Relaxed surfaces of Dy2NCl3 (Pbcn)

Miller indices refer to the conventional cell with roughly a = 12.8 Å, b = 6.7 Å, c = 6.1 Å. A slab's termination, or an adsorbate's site, needn't be the most stable one. Unless it was free, the lattice is the bulk crystal's, which may come from another functional.

A (100) slab (12 Cl, 8 Dy and 4 N atoms), relaxed in r2SCAN+rVV10:
24
Lattice="6.0687 0 0 0 6.6161 0 0 0 27.3836" pbc="T T F"
Cl 0.728 2.394 7.65
Cl 3.763 4.222 7.65
Dy 2.941 2.258 9.297
Dy 5.976 4.358 9.297
Cl 1.506 0.01 10.404
Cl 4.54 6.606 10.404
N 4.565 3.233 10.525
N 1.531 3.383 10.525
Dy 0.056 2.142 11.671
Dy 3.091 4.475 11.671
Cl 2.341 2.443 13.365
Cl 5.376 4.173 13.365
Cl 5.376 0.865 14.019
Cl 2.341 5.751 14.019
Dy 3.091 1.167 15.713
Dy 0.056 5.45 15.713
N 1.531 0.075 16.858
N 4.565 6.541 16.858
Cl 1.506 3.318 16.98
Cl 4.54 3.298 16.98
Dy 5.976 1.05 18.087
Dy 2.941 5.566 18.087
Cl 3.763 0.914 19.734
Cl 0.728 5.702 19.734

A (210) slab (36 Cl, 24 Dy and 12 N atoms), relaxed in r2SCAN+rVV10 with the first 46 atoms held:
72
Lattice="6.0687 0 0 0 18.3841 0 0 0 32.1492" pbc="T T F"
Dy 6.021 0.012 11.967
Cl 2.373 6.079 12.263
Cl 1.517 2.395 12.643
Cl 4.551 2.367 12.616
N 4.551 11.518 12.577
Dy 6.021 13.206 12.583
Dy 0.048 9.94 12.676
N 1.517 11.628 12.683
Cl 3.696 17.067 12.997
Dy 0.048 4.75 13.293
Cl 5.407 7.376 13.514
Cl 2.373 8.959 14.042
Dy 3.082 11.585 14.263
Cl 0.662 17.652 14.56
N 4.551 4.707 14.873
Dy 3.082 6.395 14.88
Cl 4.551 13.94 14.913
Cl 1.517 13.968 14.94
Dy 2.986 3.129 14.973
N 1.517 4.817 14.98
Cl 5.407 10.256 15.293
Dy 2.986 16.323 15.589
Cl 3.696 0.565 15.811
Cl 0.662 2.148 16.339
Dy 6.021 4.774 16.56
Cl 2.373 10.841 16.856
Cl 4.551 7.129 17.209
Cl 1.517 7.157 17.236
N 4.551 16.28 17.17
Dy 6.021 17.968 17.176
Dy 0.048 14.702 17.269
N 1.517 16.39 17.276
Cl 3.696 3.445 17.59
Dy 0.048 9.512 17.886
Cl 5.407 12.138 18.107
Cl 2.373 13.721 18.635
Dy 3.082 16.348 18.856
Cl 0.662 4.03 19.153
Cl 1.517 0.346 19.533
Cl 4.551 0.318 19.506
N 4.551 9.469 19.466
Dy 3.082 11.157 19.473
Dy 2.986 7.891 19.566
N 1.517 9.579 19.573
Cl 5.407 15.018 19.886
Dy 2.986 2.701 20.182
Cl 2.342 1.797 7.773
Cl 1.548 16.47 8.065
Dy 0.253 0.344 8.771
Cl 5.437 2.894 9.209
Cl 0.714 12.912 9.948
N 4.585 18.332 10.203
Dy 3.218 1.686 10.268
Cl 1.51 9.368 10.449
Dy 2.916 16.818 10.374
N 1.556 0.183 10.468
Cl 3.802 14.203 10.923
Dy 2.825 11.641 11.012
Cl 0.705 15.795 11.789
Cl 3.74 5.302 20.36
Dy 5.859 9.456 21.138
Cl 0.767 6.895 21.226
N 4.59 2.53 21.681
Cl 4.544 11.729 21.7
Dy 5.951 4.279 21.775
Dy 0.184 1.027 21.881
N 1.55 2.765 21.946
Cl 3.749 8.185 22.202
Cl 2.403 18.203 22.94
Dy 3.288 2.369 23.378
Cl 4.583 4.627 24.085
Cl 5.376 0.916 24.376
